Relaxed structures from a DFT study of these cases:
- Al vacancy in Al3V (I4/mmm)
- V vacancy in Al3V (I4/mmm)
- interstitial V in Al3V (I4/mmm)
- Al on V's site in Al3V (I4/mmm)
- V on Al's site in Al3V (I4/mmm)
- interstitial Al in Al3V (I4/mmm)

They can include metastable forms and reference structures, such as a clean host or a free molecule. Learned potentials proposed many of the starting structures, and made any amorphous part.

A periodic cell (Al82V26), relaxed in r2SCAN:
108
Lattice="0 -11.2342 0 -11.2342 0 0 5.6171 -5.6171 -12.3617" pbc="T T T"
V -5.615 -13.105 -12.341
V -1.875 -13.105 -12.341
Al -3.745 -11.234 -12.346
V -5.615 -9.364 -12.341
V -1.875 -9.364 -12.341
Al -5.632 -14.994 -10.303
Al -1.858 -14.994 -10.303
Al 1.872 -14.988 -10.31
Al -3.745 -13.154 -10.305
Al 0.015 -13.121 -10.303
Al 3.73 -13.121 -10.303
Al -5.665 -11.234 -10.306
Al -1.825 -11.234 -10.305
Al 1.872 -11.234 -10.307
Al -3.745 -9.314 -10.306
Al 0.015 -9.348 -10.303
Al 3.73 -9.348 -10.303
Al -5.631 -7.475 -10.303
Al -1.858 -7.475 -10.303
Al 1.872 -7.48 -10.31
Al -3.745 -5.617 -10.307
Al 0.009 -5.617 -10.31
Al 3.735 -5.617 -10.31
Al -5.666 -13.156 -8.241
Al -1.824 -13.155 -8.241
Al 1.872 -13.119 -8.241
Al -3.746 -11.233 -8.241
V 0.016 -11.234 -8.241
V 3.729 -11.234 -8.241
Al -5.667 -9.312 -8.241
Al -1.823 -9.313 -8.241
Al 1.872 -9.349 -8.241
V -3.745 -7.474 -8.241
V 0.02 -7.469 -8.241
V 3.724 -7.469 -8.241
Al -5.63 -5.617 -8.241
Al -1.86 -5.617 -8.241
Al 1.872 -5.617 -8.241
V -3.745 -3.761 -8.241
V 0.02 -3.765 -8.241
V 3.724 -3.765 -8.241
Al -3.745 -13.154 -6.178
Al -7.504 -13.121 -6.18
Al 0.015 -13.121 -6.18
Al -5.665 -11.234 -6.177
Al -1.825 -11.234 -6.177
Al 1.872 -11.234 -6.176
Al -7.504 -9.348 -6.18
Al -3.745 -9.314 -6.177
Al 0.015 -9.348 -6.18
Al -5.632 -7.475 -6.18
Al -1.858 -7.475 -6.18
Al 1.872 -7.48 -6.173
Al -7.499 -5.617 -6.173
Al -3.745 -5.617 -6.176
Al 0.009 -5.617 -6.173
Al -5.632 -3.76 -6.18
Al -1.858 -3.759 -6.18
Al 1.872 -3.754 -6.173
V -5.615 -13.105 -4.142
V -1.875 -13.105 -4.142
Al -7.5 -11.234 -4.118
Al -3.745 -11.234 -4.136
Al 0.01 -11.234 -4.119
V -9.362 -9.357 -4.112
V -5.615 -9.364 -4.142
V -1.875 -9.364 -4.142
Al -7.491 -7.488 -4.113
Al -3.745 -7.48 -4.118
Al 0.001 -7.488 -4.113
V -9.362 -5.617 -4.101
V -5.623 -5.617 -4.112
V -1.867 -5.617 -4.112
Al -3.745 -3.755 -4.119
Al -7.491 -3.746 -4.113
Al 0.001 -3.746 -4.114
V -9.362 -1.878 -4.112
Al -9.362 -11.234 -2.06
Al -5.614 -11.234 -2.068
Al -1.876 -11.234 -2.068
Al -7.491 -9.364 -2.06
Al -3.745 -9.365 -2.068
Al 0.001 -9.364 -2.061
Al -9.362 -7.487 -2.054
Al -5.616 -7.488 -2.06
Al -1.874 -7.488 -2.061
Al -7.493 -5.617 -2.054
Al -3.745 -5.617 -2.061
Al 0.003 -5.617 -2.054
Al -9.362 -3.748 -2.054
Al -5.616 -3.746 -2.06
Al -1.874 -3.746 -2.061
Al -7.491 -1.871 -2.061
Al -3.745 -1.869 -2.068
Al 0.001 -1.871 -2.061
V -7.484 -11.234 -0.009
V -3.745 -11.234 -0.02
V -0.005 -11.234 -0.009
Al -9.362 -9.372 -0.002
Al -5.616 -9.363 -0.007
Al -1.874 -9.363 -0.008
V -3.745 -7.495 -0.009
Al -5.607 -5.617 -0.002
Al -1.882 -5.617 -0.003
V -3.745 -3.74 -0.009
Al -9.362 -1.863 -0.003
Al -5.616 -1.871 -0.008
Al -1.874 -1.871 -0.008

A periodic cell (Al80V28), relaxed in r2SCAN:
108
Lattice="0 -11.2342 0 -11.2342 0 0 5.6171 -5.6171 -12.3617" pbc="T T T"
V -5.616 -13.105 -12.354
V -1.875 -13.105 -12.354
Al -3.745 -11.234 -12.351
V -5.616 -9.364 -12.354
V -1.875 -9.364 -12.354
Al -5.619 -14.978 -10.301
Al -1.872 -14.978 -10.301
Al 1.872 -14.979 -10.309
Al -3.745 -13.107 -10.293
Al -0.002 -13.108 -10.301
Al 3.745 -13.108 -10.301
Al -5.618 -11.234 -10.293
Al -1.873 -11.234 -10.293
Al 1.872 -11.234 -10.301
Al -3.745 -9.362 -10.293
Al -0.002 -9.361 -10.301
Al 3.745 -9.361 -10.301
Al -5.619 -7.491 -10.301
Al -1.872 -7.491 -10.301
Al 1.872 -7.49 -10.309
Al -3.745 -5.617 -10.301
Al -0.001 -5.617 -10.309
Al 3.744 -5.617 -10.309
Al 1.872 -5.617 -8.252
V 0.001 -14.981 -8.249
V 3.742 -14.981 -8.249
Al -5.617 -13.105 -8.228
Al -1.874 -13.105 -8.228
Al 1.872 -13.107 -8.241
V -7.486 -11.234 -8.234
V -3.745 -11.234 -8.222
V -0.004 -11.234 -8.234
Al -5.617 -9.363 -8.228
Al -1.874 -9.363 -8.228
Al 1.872 -9.362 -8.241
V -3.745 -7.493 -8.234
V 0.001 -7.488 -8.249
V 3.742 -7.488 -8.249
Al -5.618 -5.617 -8.241
Al -1.873 -5.617 -8.241
V -3.745 -3.741 -8.234
Al -7.494 -13.111 -6.179
Al 0.004 -13.111 -6.179
Al 1.872 -11.234 -6.179
Al -7.494 -9.357 -6.179
Al 0.004 -9.357 -6.179
Al -5.622 -7.485 -6.179
Al -1.869 -7.485 -6.179
Al 1.872 -7.486 -6.186
Al -7.494 -5.617 -6.186
Al -3.745 -5.617 -6.179
Al 0.003 -5.617 -6.186
Al -5.622 -3.749 -6.179
Al -1.869 -3.749 -6.179
Al 1.872 -3.748 -6.186
Al -3.745 -13.106 -6.141
Al -5.617 -11.234 -6.141
Al -1.874 -11.234 -6.141
Al -3.745 -9.363 -6.141
Al -7.489 -11.234 -4.121
V -3.746 -11.235 -4.12
Al -0.002 -11.234 -4.12
V 1.872 -9.363 -4.12
V -5.636 -9.344 -4.12
V -1.855 -9.344 -4.12
Al -7.498 -7.481 -4.12
Al -3.746 -7.491 -4.12
Al 0.008 -7.481 -4.121
V -5.617 -5.617 -4.12
V -1.874 -5.617 -4.12
V 1.872 -5.617 -4.12
Al -7.498 -3.753 -4.12
Al 0.008 -3.753 -4.12
Al -3.745 -3.743 -4.121
V -5.636 -1.89 -4.12
V -1.855 -1.89 -4.12
V 1.872 -1.872 -4.12
Al -9.362 -11.234 -2.062
Al -5.617 -11.234 -2.1
Al -1.874 -11.234 -2.1
Al -7.494 -9.357 -2.062
Al -3.746 -9.363 -2.1
Al 0.004 -9.357 -2.062
Al -9.363 -7.486 -2.055
Al -5.622 -7.485 -2.062
Al -1.869 -7.485 -2.062
Al -7.494 -5.617 -2.055
Al -3.745 -5.617 -2.062
Al 0.003 -5.617 -2.055
Al -9.363 -3.749 -2.055
Al -5.622 -3.749 -2.062
Al -1.869 -3.749 -2.062
Al -7.494 -1.877 -2.062
Al -3.745 -1.872 -2.1
Al 0.004 -1.877 -2.062
V -7.486 -11.234 -0.007
V -3.745 -11.234 -0.019
V -0.004 -11.234 -0.007
Al -9.362 -9.362 0
Al -5.617 -9.363 -0.013
Al -1.874 -9.363 -0.013
V -3.745 -7.493 -0.007
Al -5.618 -5.617 0
Al -1.873 -5.617 0
V -3.745 -3.741 -0.007
Al -9.363 -1.873 0
Al -5.617 -1.871 -0.013
Al -1.874 -1.871 -0.013

A periodic cell (Al80V28), relaxed in r2SCAN:
108
Lattice="0 -11.2342 0 -11.2342 0 0 5.6171 -5.6171 -12.3617" pbc="T T T"
V -1.874 -13.104 -12.357
Al -3.747 -11.234 -12.36
Al -0.001 -11.234 -12.36
V -1.874 -9.363 -12.357
Al -5.621 -14.977 -10.3
Al -1.874 -14.98 -10.298
Al 1.873 -14.977 -10.3
Al -3.736 -13.116 -10.297
Al -0.012 -13.116 -10.297
Al 3.744 -13.107 -10.296
Al -5.619 -11.234 -10.295
Al -1.874 -11.234 -10.311
Al 1.872 -11.234 -10.295
Al -3.736 -9.352 -10.297
Al -0.012 -9.352 -10.297
Al 3.744 -9.361 -10.296
Al -5.621 -7.491 -10.3
Al -1.874 -7.488 -10.298
Al 1.873 -7.491 -10.3
Al -3.747 -5.617 -10.304
Al 0 -5.617 -10.304
Al 3.744 -5.617 -10.303
Al -1.874 -5.617 -8.256
V 3.743 -14.977 -8.24
Al -5.619 -13.111 -8.23
Al -1.874 -13.099 -8.191
Al 1.871 -13.111 -8.23
V -7.491 -11.234 -8.232
V -3.72 -11.234 -8.186
V -0.027 -11.234 -8.186
Al -5.619 -9.356 -8.23
Al -1.874 -9.369 -8.191
Al 1.871 -9.357 -8.23
V -3.751 -7.482 -8.249
V 0.004 -7.482 -8.249
V 3.743 -7.491 -8.24
Al -5.621 -5.617 -8.244
Al 1.874 -5.617 -8.244
V -3.751 -3.752 -8.249
V 0.004 -3.752 -8.249
Al -7.491 -13.113 -6.172
Al -3.744 -13.104 -6.181
Al -0.004 -13.104 -6.181
Al -5.631 -11.234 -6.158
V -1.874 -11.234 -6.18
Al 1.884 -11.234 -6.158
Al -7.491 -9.355 -6.172
Al -3.744 -9.364 -6.181
Al -0.003 -9.364 -6.181
Al -5.617 -7.491 -6.18
Al -1.874 -7.477 -6.203
Al 1.869 -7.491 -6.18
Al -7.491 -5.617 -6.18
Al -3.753 -5.617 -6.189
Al 0.006 -5.617 -6.189
Al -1.874 -3.757 -6.203
Al -5.617 -3.743 -6.18
Al 1.869 -3.743 -6.18
V -1.874 -13.08 -4.175
Al -3.739 -11.234 -4.169
Al -0.008 -11.234 -4.169
V -1.874 -9.388 -4.175
Al -7.491 -11.234 -4.105
V -9.356 -9.356 -4.112
V -5.626 -9.356 -4.112
Al -7.491 -7.486 -4.117
Al -3.751 -7.489 -4.131
Al 0.004 -7.489 -4.131
V -5.617 -5.617 -4.121
V -1.874 -5.617 -4.129
V 1.87 -5.617 -4.121
Al -7.491 -3.747 -4.117
Al -3.751 -3.745 -4.131
Al 0.004 -3.745 -4.131
V -9.356 -1.877 -4.112
V -5.626 -1.877 -4.112
Al -9.362 -11.234 -2.063
Al -5.619 -11.234 -2.063
Al -7.491 -9.36 -2.056
Al -3.756 -9.372 -2.064
Al 0.008 -9.372 -2.064
Al -9.365 -7.487 -2.06
Al -5.617 -7.487 -2.06
Al -1.874 -7.489 -2.066
Al -7.491 -5.617 -2.058
Al -3.747 -5.617 -2.065
Al 0 -5.617 -2.065
Al -9.365 -3.747 -2.06
Al -5.617 -3.747 -2.06
Al -1.874 -3.745 -2.066
Al -7.491 -1.873 -2.056
Al -3.756 -1.862 -2.064
Al 0.008 -1.862 -2.064
Al -1.874 -11.234 -2.05
V -3.744 -11.234 -0.004
V -0.003 -11.234 -0.004
Al -9.362 -9.363 0
Al -5.62 -9.363 0
Al -1.874 -9.361 -0.001
V -3.744 -7.487 0
V -0.003 -7.487 0
Al -1.874 -5.617 0.001
V -3.744 -3.746 0
V -0.003 -3.746 0
Al -9.362 -1.871 0.001
Al -5.62 -1.871 0.001
Al -1.874 -1.873 -0.001
V -7.491 0 0

A periodic cell (Al82V27), relaxed in r2SCAN:
109
Lattice="0 -11.2342 0 -11.2342 0 0 5.6171 -5.6171 -12.3617" pbc="T T T"
Al -3.745 -14.967 -12.353
V -5.606 -13.094 -12.357
V -1.885 -13.094 -12.357
Al -3.746 -11.234 -12.352
Al -0.013 -11.234 -12.353
Al 3.756 -11.234 -12.353
V -5.606 -9.374 -12.357
V -1.886 -9.374 -12.357
Al -3.746 -7.501 -12.353
Al -0.026 -14.954 -12.324
Al 3.768 -14.954 -12.324
V 1.871 -13.083 -12.34
V 1.872 -9.385 -12.34
Al -0.026 -7.514 -12.324
Al 3.769 -7.514 -12.324
V -5.595 -5.616 -12.34
V -1.897 -5.617 -12.34
Al -5.617 -14.98 -10.301
Al -1.875 -14.98 -10.301
Al 1.872 -14.981 -10.303
Al -3.746 -13.104 -10.3
Al 0.001 -13.105 -10.301
Al 3.742 -13.105 -10.301
Al -5.616 -11.234 -10.3
Al -1.875 -11.234 -10.3
Al 1.872 -11.234 -10.301
Al -3.746 -9.364 -10.301
Al 0.001 -9.363 -10.302
Al 3.743 -9.363 -10.302
Al -5.617 -7.487 -10.302
Al -1.875 -7.488 -10.301
Al 1.872 -7.487 -10.303
Al -3.745 -5.617 -10.302
Al 0.001 -5.617 -10.303
Al 3.742 -5.617 -10.303
Al -5.643 -13.131 -8.28
Al -1.848 -13.131 -8.279
Al 1.872 -13.118 -8.25
V 0.023 -11.234 -8.263
V 3.721 -11.234 -8.263
Al -5.643 -9.336 -8.28
Al -1.848 -9.337 -8.28
Al 1.872 -9.35 -8.25
V -3.745 -7.466 -8.263
Al -5.63 -5.617 -8.25
Al -1.861 -5.617 -8.25
Al 1.872 -5.617 -8.251
V -3.746 -3.768 -8.263
V -3.746 -11.233 -8.206
V 0.012 -7.477 -8.246
V 3.732 -7.477 -8.246
V 0.011 -3.756 -8.246
V 3.732 -3.757 -8.246
Al -3.746 -13.329 -6.326
Al -5.84 -11.234 -6.326
Al -1.651 -11.234 -6.326
Al -3.746 -9.14 -6.326
Al -7.525 -13.149 -6.183
Al 0.034 -13.149 -6.183
Al 1.872 -11.234 -6.184
Al -7.525 -9.32 -6.183
Al 0.034 -9.32 -6.184
Al -5.66 -7.455 -6.184
Al -1.831 -7.455 -6.184
Al 1.872 -7.47 -6.179
Al -7.509 -5.617 -6.179
Al -3.746 -5.617 -6.184
Al 0.018 -5.617 -6.179
Al -5.66 -3.779 -6.184
Al -1.831 -3.779 -6.183
Al 1.872 -3.764 -6.179
Al -3.745 -11.235 -5.236
V -5.557 -13.046 -4.12
V -1.934 -13.046 -4.12
Al -7.495 -11.235 -4.121
Al 0.003 -11.235 -4.121
V -5.558 -9.424 -4.12
V -1.933 -9.424 -4.121
V 1.871 -9.356 -4.121
Al -7.486 -7.494 -4.121
Al -3.746 -7.487 -4.121
Al -0.005 -7.494 -4.121
V -5.624 -5.618 -4.121
V -1.867 -5.618 -4.121
V 1.872 -5.618 -4.121
Al -7.486 -3.741 -4.121
Al -3.746 -3.749 -4.121
Al -0.005 -3.741 -4.121
V 1.872 -1.88 -4.121
Al -3.745 -11.235 -3.004
Al -9.363 -11.234 -2.058
Al -7.525 -9.32 -2.058
Al 0.034 -9.32 -2.058
Al -9.363 -7.47 -2.063
Al -5.66 -7.455 -2.058
Al -1.831 -7.455 -2.058
Al -7.509 -5.617 -2.063
Al -3.746 -5.617 -2.058
Al 0.018 -5.618 -2.063
Al -9.363 -3.764 -2.063
Al -5.66 -3.78 -2.058
Al -1.831 -3.779 -2.058
Al -7.525 -1.915 -2.058
Al 0.034 -1.915 -2.058
Al -5.84 -11.234 -1.915
Al -1.651 -11.234 -1.915
Al -3.746 -9.14 -1.915
Al -3.746 -2.095 -1.915
V -3.746 -11.234 -0.036
